Relaxed point defects in CuIn3Se5 (P21)

Each is one defect in a periodic cell, named by the atoms that it adds and removes. Nearby atoms may have rearranged, and its site needn't be the most stable one. Unless it was free, the lattice is the bulk crystal's, which may come from another functional.

One Cu vacancy (Cu7In24Se40), relaxed in r2SCAN+rVV10:
71
Lattice="-3.5684 6.707 10.2112 3.5684 6.707 -10.2112 -21.1981 0 20.4971" pbc="T T T"
Cu 2.433 6.776 -8.349
Se 1.289 5.967 -6.278
Se -2.174 6.016 -3.873
Se -1.025 9.013 -1.961
Se -2.195 5.961 -0.1
In -2.377 3.373 0.006
In -4.658 6.731 0.023
In -2.383 10.102 0.008
Cu -8.16 6.756 1.901
Cu -1.125 6.777 1.874
Se -0.948 2.449 2.007
Se -6.02 5.641 1.992
Se -0.959 9.158 2.003
Se -4.882 2.648 3.903
Se -2.281 5.957 3.929
Se -4.893 9.358 3.896
In -2.349 10.001 3.946
In -2.342 3.276 3.955
Se -9.316 5.973 3.97
In -4.853 6.717 3.965
Se -8.34 2.599 6.329
In -5.779 3.349 6.271
Se -5.731 5.996 6.336
In -8.273 6.638 6.313
Se -8.33 9.316 6.314
In -5.771 10.086 6.269
Se -12.745 6.011 6.4
Se -4.586 9.019 8.236
Se -9.651 5.8 8.26
Se -11.616 9.006 8.304
Cu -9.491 3.417 8.391
Cu -9.48 10.117 8.382
Se -5.759 5.975 10.083
In -12.996 3.425 10.242
Se -12.793 5.954 10.242
In -15.218 6.697 10.262
In -8.237 6.711 10.293
In -12.955 10.045 10.33
Se -8.408 2.606 10.365
Se -8.399 9.31 10.356
Se -11.587 2.425 12.243
Se -9.567 5.637 12.213
Se -16.624 5.677 12.251
Se -11.626 9.019 12.285
Se -12.827 5.986 14.101
Se -15.481 2.662 14.167
In -12.937 3.34 14.183
In -15.376 6.708 14.203
In -8.437 6.7 14.157
Se -15.472 9.359 14.173
In -12.916 9.999 14.174
In -16.348 3.371 16.546
In -18.84 6.639 16.542
In -11.874 6.617 16.459
In -16.338 10.072 16.538
Se -18.918 2.603 16.563
Se -16.299 6.012 16.58
Se -18.913 9.317 16.58
Se -20.242 5.799 18.479
Se -13.212 5.792 18.451
Se -15.19 8.992 18.515
Cu -20.072 3.418 18.618
Cu -20.084 10.13 18.632
Se -16.372 5.932 20.356
In -18.822 6.721 20.488
Se -19.004 2.586 20.576
Se -19.015 9.3 20.6
Se -20.186 5.659 22.467
In -19.014 6.728 24.444
In -22.429 6.628 26.772
Se -23.843 5.801 28.699
